Relaxed structures: P6/mmm NbB2(10-11) on Fm-3m Al(100)

5 cells of NbB2(10-11) on 8 of Al(100), with [01-1-1] along [01-3]; the film is strained by −0.3% and −4.0% in the plane and +0.9% along its normal. The learned potential PET-MAD placed the film on the substrate, for up to three pairs of terminations. DFT then relaxed up to 6 Å on each side of the interface, with the rest of the substrate held and the rest of the film rigid, and the same atoms of each slab alone.

The interface (48 Al, 60 B and 30 Nb atoms), relaxed in r2SCAN+rVV10:
138
Lattice="2.8127 5.6254 0 -8.4381 5.6254 0 0 0 38.4" pbc="T T F"
Al -1.409 1.403 7.687
Al -4.221 4.216 7.687
Al -1.409 4.216 7.687
Al 1.404 4.216 7.687
Al -7.034 7.028 7.687
Al -4.221 7.028 7.687
Al -1.409 7.028 7.687
Al -4.221 9.841 7.687
Al -2.815 2.811 9.716
Al -0.003 2.811 9.716
Al -5.628 5.624 9.716
Al -2.815 5.624 9.716
Al -0.003 5.624 9.716
Al 2.81 5.624 9.716
Al -5.628 8.436 9.716
Al -2.815 8.436 9.716
Al -1.407 1.406 11.73
Al -4.219 4.219 11.73
Al -1.407 4.219 11.73
Al 1.406 4.219 11.73
Al -7.032 7.032 11.73
Al -4.219 7.032 11.73
Al -1.407 7.032 11.73
Al -4.219 9.844 11.73
Al -2.803 2.806 13.726
Al 0 2.827 13.713
Al -8.42 5.621 13.719
Al -5.625 5.629 13.721
Al -2.818 5.629 13.717
Al 0.011 5.616 13.712
Al -5.62 8.432 13.728
Al -2.797 8.43 13.712
Al -1.372 1.395 15.702
Al -4.192 4.218 15.67
Al -1.387 4.246 15.652
Al 1.419 4.234 15.713
Al -7.005 7.043 15.652
Al -1.399 6.986 15.728
Al -4.204 7.053 15.693
Al -4.197 9.802 15.735
Al -2.734 2.828 17.632
Al -0.012 2.875 17.595
Al -5.581 5.709 17.6
Al -8.327 5.557 17.677
Al -2.738 8.372 17.671
Al -2.866 5.517 17.803
Al 0.026 5.712 17.784
Al -5.736 8.426 17.902
B -2.084 1.793 19.587
B 0.756 2.926 19.63
B -4.871 5.176 19.625
B -4.899 9.705 19.607
B -2.07 6.338 19.659
Nb -1.269 4.093 19.94
Nb -6.884 6.346 20.01
Nb -4.081 7.476 20.002
Nb -4.078 2.98 20.053
Nb 1.541 5.228 20.056
B -0.483 1.838 20.213
B -6.106 4.092 20.2
B -0.481 6.352 20.247
B -3.291 5.232 20.263
B -6.105 8.614 20.276
B -0.108 0.807 21.703
B -2.912 4.181 21.703
B -0.114 5.3 21.702
B -5.729 7.555 21.707
B -2.926 8.683 21.702
Nb -2.131 1.944 22.07
Nb 0.678 3.068 22.07
Nb -4.944 5.323 22.071
Nb -2.132 6.444 22.08
Nb -4.942 9.818 22.077
B -4.144 3.097 22.426
B -1.33 4.215 22.409
B 1.479 5.348 22.43
B -6.956 6.467 22.419
B -4.143 7.596 22.419
B -0.948 3.158 23.809
B 1.864 4.282 23.81
B -6.573 5.411 23.812
B -3.762 6.531 23.811
B -0.947 7.661 23.812
Nb -0.158 0.939 24.185
Nb -2.97 4.315 24.186
Nb -0.158 5.442 24.181
Nb -5.784 7.692 24.183
Nb -2.971 8.815 24.181
B -2.173 2.078 24.53
B 0.639 3.203 24.53
B -4.986 5.453 24.53
B -2.173 6.578 24.53
B -4.986 9.953 24.53
B 1.012 2.162 25.931
B -4.614 4.413 25.931
B -1.801 5.538 25.931
B 1.012 6.663 25.931
B -4.614 8.913 25.931
Nb -1.011 3.317 26.28
Nb 1.802 4.443 26.28
Nb -6.636 5.568 26.28
Nb -3.824 6.693 26.28
Nb -1.011 7.818 26.28
B -0.217 1.092 26.636
B -3.029 4.467 26.636
B -0.216 5.592 26.636
B -5.842 7.843 26.636
B -3.029 8.968 26.636
B -2.658 3.411 28.036
B 0.155 4.536 28.036
B -8.284 5.661 28.036
B -5.471 6.786 28.036
B -2.658 7.911 28.036
Nb 0.949 2.313 28.374
Nb -4.677 4.563 28.374
Nb -1.864 5.688 28.374
Nb 0.949 6.813 28.374
Nb -4.677 9.063 28.374
B -1.062 3.442 28.734
B 1.751 4.567 28.734
B -6.688 5.692 28.734
B -3.875 6.817 28.734
B -1.062 7.943 28.734
Nb 0.092 0.19 30.387
B -0.7 2.427 30.372
Nb -2.721 3.565 30.387
B -6.326 4.677 30.372
Nb 0.092 4.69 30.387
B -3.513 5.802 30.372
Nb -5.534 6.94 30.387
B -0.7 6.927 30.372
Nb -2.721 8.066 30.387
B -6.326 9.177 30.372
B -1.894 1.287 30.797
B 0.919 2.412 30.797
B -4.706 4.662 30.797
B -1.894 5.787 30.797
B -4.706 9.162 30.797

The strained slab of P6/mmm NbB2(10-11) alone (60 B and 30 Nb atoms), relaxed in r2SCAN+rVV10:
90
Lattice="2.8127 5.6254 0 -8.4381 5.6254 0 0 0 25.6" pbc="T T F"
B -2.083 1.879 7.228
B 0.73 3.005 7.228
B -4.895 5.255 7.228
B -2.083 6.38 7.228
B -4.896 9.755 7.228
B -0.465 1.875 7.59
Nb -4.07 3 7.646
B -6.091 4.125 7.59
Nb -1.257 4.125 7.646
B -3.278 5.25 7.59
Nb 1.555 5.25 7.646
Nb -6.883 6.375 7.646
B -0.465 6.375 7.59
Nb -4.07 7.5 7.646
B -6.09 8.625 7.59
B -0.097 0.848 9.29
B -2.91 4.223 9.289
B -0.097 5.349 9.29
B -5.723 7.599 9.289
B -2.91 8.724 9.29
Nb -2.111 1.978 9.655
Nb 0.701 3.103 9.655
Nb -4.924 5.354 9.655
Nb -2.111 6.479 9.655
Nb -4.924 9.854 9.655
B -4.127 3.122 9.984
B -1.314 4.247 9.984
B 1.498 5.372 9.984
B -6.94 6.497 9.984
B -4.127 7.622 9.984
B -0.93 3.182 11.383
B 1.883 4.307 11.383
B -6.555 5.433 11.383
B -3.742 6.558 11.383
B -0.93 7.683 11.383
Nb -0.14 0.952 11.758
Nb -2.952 4.327 11.758
Nb -0.14 5.452 11.758
Nb -5.765 7.702 11.758
Nb -2.952 8.828 11.758
B -2.154 2.101 12.099
B 0.659 3.227 12.099
B -4.966 5.477 12.099
B -2.154 6.602 12.099
B -4.966 9.977 12.099
B 1.031 2.186 13.5
B -4.594 4.436 13.5
B -1.782 5.561 13.5
B 1.031 6.686 13.5
B -4.594 8.937 13.5
Nb -0.992 3.341 13.849
Nb 1.821 4.466 13.849
Nb -6.617 5.591 13.849
Nb -3.804 6.716 13.849
Nb -0.992 7.841 13.849
B -0.197 1.116 14.205
B -3.01 4.491 14.205
B -0.197 5.616 14.205
B -5.822 7.866 14.205
B -3.01 8.991 14.205
B -2.639 3.434 15.606
B 0.174 4.56 15.606
B -8.264 5.685 15.606
B -5.451 6.81 15.606
B -2.639 7.935 15.606
Nb 0.968 2.337 15.943
Nb -4.657 4.587 15.943
Nb -1.845 5.712 15.943
Nb 0.968 6.837 15.943
Nb -4.657 9.087 15.943
B -1.043 3.466 16.303
B 1.77 4.591 16.303
B -6.668 5.716 16.303
B -3.855 6.841 16.303
B -1.043 7.966 16.303
B -0.681 2.451 17.941
B -6.306 4.701 17.941
B -3.493 5.826 17.941
B -0.681 6.951 17.941
B -6.306 9.201 17.941
Nb -2.701 3.589 17.956
Nb 0.111 4.714 17.956
Nb -8.327 5.839 17.956
Nb -5.514 6.964 17.956
Nb -2.701 8.089 17.956
B -1.874 1.31 18.366
B 0.939 2.436 18.366
B -4.687 4.686 18.366
B -1.874 5.811 18.366
B -4.687 9.186 18.366
